Computed properties of KS8 (I-4m2)

This crystal was modelled from NaO8 (C2; itself a constructed crystal) by replacing Na by K, then replacing O by S.

How was it computed?
The geometry is from PBEsol (our DFT code, 420 eV cutoff) under symmetry constraints. Values from the hybrid HSE06 (our DFT code) and the machine-learned potential SevenNet-0 follow a separate relaxation.

Computing times, on virtual CPUs of a shared AMD EPYC server
Method | k-points | One run
PBEsol (our DFT code) | 5×5×5 | 20 s on 1 CPU
r2SCAN (our DFT code) | 5×5×5 | 18 s on 1 CPU
MS-B86bl (VASP) | 5×5×5 | not given
HSE06 (our DFT code) | 5×5×5 | 57 s on 4 CPUs
HSE06 (VASP) | 6×6×6 | not given
SevenNet-0 | n/a | under 1 s on 1 CPU
One run is the wall time to compute the 9-atom cell from scratch, at fixed geometry with those k-points, plus any analysis of its bands, orbitals and charges, which differs between methods. HSE06 (VASP) takes its exact exchange from every second k-point along each axis.

The cell's proportions changed by 39% as it relaxed. PBEsol: This metal's phonons change too much with the k-mesh or smearing to give. The formation energy's elemental references include the S8 molecule. HSE06 tends to make a metal's bands too wide and its moments too large, so a GGA is often nearer to measurement. The density of states is a broadened average over interpolated bands, and can be 20% or more from the value at the Fermi level itself.

Where are the atoms?
The crystal is tetragonal (I-4m2). Its primitive cell in extended XYZ format, in Å:
9
Lattice="4.9105 -4.9293 -0.4303 4.9105 4.9293 -0.4303 -4.448 0 5.7083" pbc="T T T"
S 2.518 -0.095 3.373
S 2.855 -0.095 1.475
S -1.893 0.801 3.759
S 7.266 0.801 1.089
S 4.614 -1.861 1.321
S 0.759 -1.861 3.527
S -0.134 2.566 3.605
S 5.507 2.566 1.243
K 4.911 -4.576 -0.43

What is known of its stability?
At 0 K, PBEsol finds it unstable, with imaginary vibration at the zone centre (down to 234i cm⁻¹).

What does the calculation predict?
Property | Method and value
Formation energy (eV/atom) | PBEsol gives −0.145, HSE06 gives −0.044, SevenNet-0 gives −0.200
Volume per atom (Å³) | PBEsol gives 28.61, HSE06 gives 31.10, SevenNet-0 gives 33.13
Density of states at E_F (states/eV per atom) | PBEsol gives 0.44, HSE06 gives 0.42

It has no band gap in PBEsol, and the states at the Fermi level are mainly S p. It has none in HSE06 either. MS-B86bl in the program VASP disagrees on the density of states at E_F, giving 0.69 states/eV per atom. LDA in the program Quantum ESPRESSO disagrees on the volume per atom, giving 25.56 Å³.